Computed properties of SrPb3Sb2O (Imm2)

SrPb3Sb2O was built from Sr4Sb2O (I4mm; itself a constructed crystal) by replacing 75% of the Sr by Pb in an ordered pattern.

VASP relaxed the cell in r2SCAN, with PBE PAW potentials (O, Sr_sv, Sb, Pb_d), a 520 eV cutoff, Gaussian smearing of 0.1 eV. A copy was also relaxed with PBEsol (VASP), the machine-learned potential SevenNet-0 and TM (VASP).

Computing times, on virtual CPUs of a shared AMD EPYC server
Method | k-points | One run
r2SCAN (VASP) | 8×8×8 | 4.7 min on 4 CPUs
PBEsol (VASP) | 8×8×8 | 3.1 min on 2 CPUs
LAK (VASP) | 8×8×8 | 8.8 min on 4 CPUs
TM (VASP) | 8×8×8 | 10 min on 16 CPUs
HSE06 (VASP) | 4×4×4 | 18 min on 16 CPUs
SevenNet-0 | n/a | under 1 s on 1 CPU
One run is the wall time to compute the 7-atom cell from scratch, at fixed geometry with those k-points, plus any analysis of its bands, orbitals and charges, which differs between methods.

A machine-learned potential finds that this structure, once disturbed, distorts and gains at least 25 meV per atom. Spin-orbit coupling is left out of the properties listed below, though the crystal holds Pb and Sb. TM is Tao and Mo's meta-GGA, which comes from an expansion of the density matrix. TM typically makes a semiconductor's gap 1.0 eV too narrow.

The crystal is orthorhombic (Imm2). Its primitive cell in POSCAR format:
SrPb3Sb2O
1.0
0 -4.9301 0
-4.7896 0 0
2.3948 -2.4651 -8.5844
O Pb Sr Sb
1 3 1 2
Direct
0.1425 0.8575 0.7151
0.0016 0.9984 0.9967
0.3454 0.6546 0.3091
0.6716 0.8284 0.6567
0.1663 0.3337 0.6674
0.5201 0.4799 0.9597
0.8051 0.1949 0.3899

Sr has 2 O at 2.43 and 4 Sb at 3.43 to 3.52 Å.

Property | r2SCAN | PBEsol | SevenNet-0 | TM
Band gap (eV) | 0.13 | 0.00 | n/a | 0.07
Formation energy (eV/atom) | −0.734 | −0.642 | −0.629 | −0.650
Volume per atom (Å³) | 28.96 | 27.85 | 29.56 | 28.02

At 0 K, SevenNet-0 finds it unstable, with imaginary vibration at the zone centre (down to 30i cm⁻¹).